Relaxed crystal structures

Pt5Au4 (I4/mmm), relaxed in r2SCAN:
{"group": "I4/mmm", "cell": {"a": 8.549, "c": 3.992}, "sites": [["Pt", "2a", 0, 0, 0], ["Pt", "8h", 0.3349, 0.3349, 0], ["Au", "8i", 0.3304, 0, 0]]}

Pt4Cu5 (I4/mmm), relaxed in r2SCAN:
{"group": "I4/mmm", "cell": {"a": 8.057, "c": 3.712}, "sites": [["Cu", "2a", 0, 0, 0], ["Pt", "8h", 0.3335, 0.3335, 0], ["Cu", "8i", 0.3399, 0, 0]]}

NiCu4Zn4 (I4/mmm), relaxed in r2SCAN:
{"group": "I4/mmm", "cell": {"a": 7.815, "c": 3.582}, "sites": [["Ni", "2a", 0, 0, 0], ["Zn", "8h", 0.3353, 0.3353, 0], ["Cu", "8i", 0.3349, 0, 0]]}

Pd4Cu4Al (I4/mmm), relaxed in r2SCAN:
{"group": "I4/mmm", "cell": {"a": 9.11, "c": 2.877}, "sites": [["Al", "2a", 0, 0, 0], ["Pd", "8h", 0.3403, 0.3403, 0], ["Cu", "8i", 0.3441, 0, 0]]}

Pd4Cu5 (I4/mmm), relaxed in r2SCAN:
{"group": "I4/mmm", "cell": {"a": 8.059, "c": 3.64}, "sites": [["Cu", "2a", 0, 0, 0], ["Pd", "8h", 0.3341, 0.3341, 0], ["Cu", "8i", 0.3403, 0, 0]]}

Pd4Ag5 (I4/mmm), relaxed in r2SCAN:
{"group": "I4/mmm", "cell": {"a": 8.514, "c": 4.005}, "sites": [["Ag", "2a", 0, 0, 0], ["Pd", "8h", 0.333, 0.333, 0], ["Ag", "8i", 0.3303, 0, 0]]}

Pd4Ag4Au (I4/mmm), relaxed in r2SCAN:
{"group": "I4/mmm", "cell": {"a": 8.547, "c": 3.979}, "sites": [["Au", "2a", 0, 0, 0], ["Pd", "8h", 0.3333, 0.3333, 0], ["Ag", "8i", 0.3312, 0, 0]]}

PtCu8 (P-3m1), relaxed in r2SCAN:
{"group": "P-3m1", "cell": {"a": 5.137, "c": 18.854}, "sites": [["Cu", "1a", 0, 0, 0], ["Cu", "3e", 0.5, 0, 0], ["Pt", "2d", "1/3", "2/3", 0.1116], ["Cu", "6i", 0.8334, 0.1666, 0.1115], ["Cu", "2d", "1/3", "2/3", 0.7773], ["Cu", "6i", 0.1665, 0.8335, 0.2231], ["Pt", "2c", 0, 0, 0.335], ["Cu", "6i", 0.5004, 0.4996, 0.3341], ["Cu", "2d", "1/3", "2/3", 0.4445], ["Cu", "6i", 0.831, 0.169, 0.4465]]}

PtCu8 (P-1), relaxed in r2SCAN:
{"group": "P-1", "cell": {"a": 4.442, "b": 4.437, "c": 5.747, "alpha": 82.58, "beta": 75.06, "gamma": 80.61}, "sites": [["Pt", "1a", 0, 0, 0], ["Cu", "2i", 0.5572, 0.1141, 0.7697], ["Cu", "2i", 0.1121, 0.2249, 0.5506], ["Cu", "2i", 0.6648, 0.3378, 0.337], ["Cu", "2i", 0.2285, 0.4428, 0.116]]}
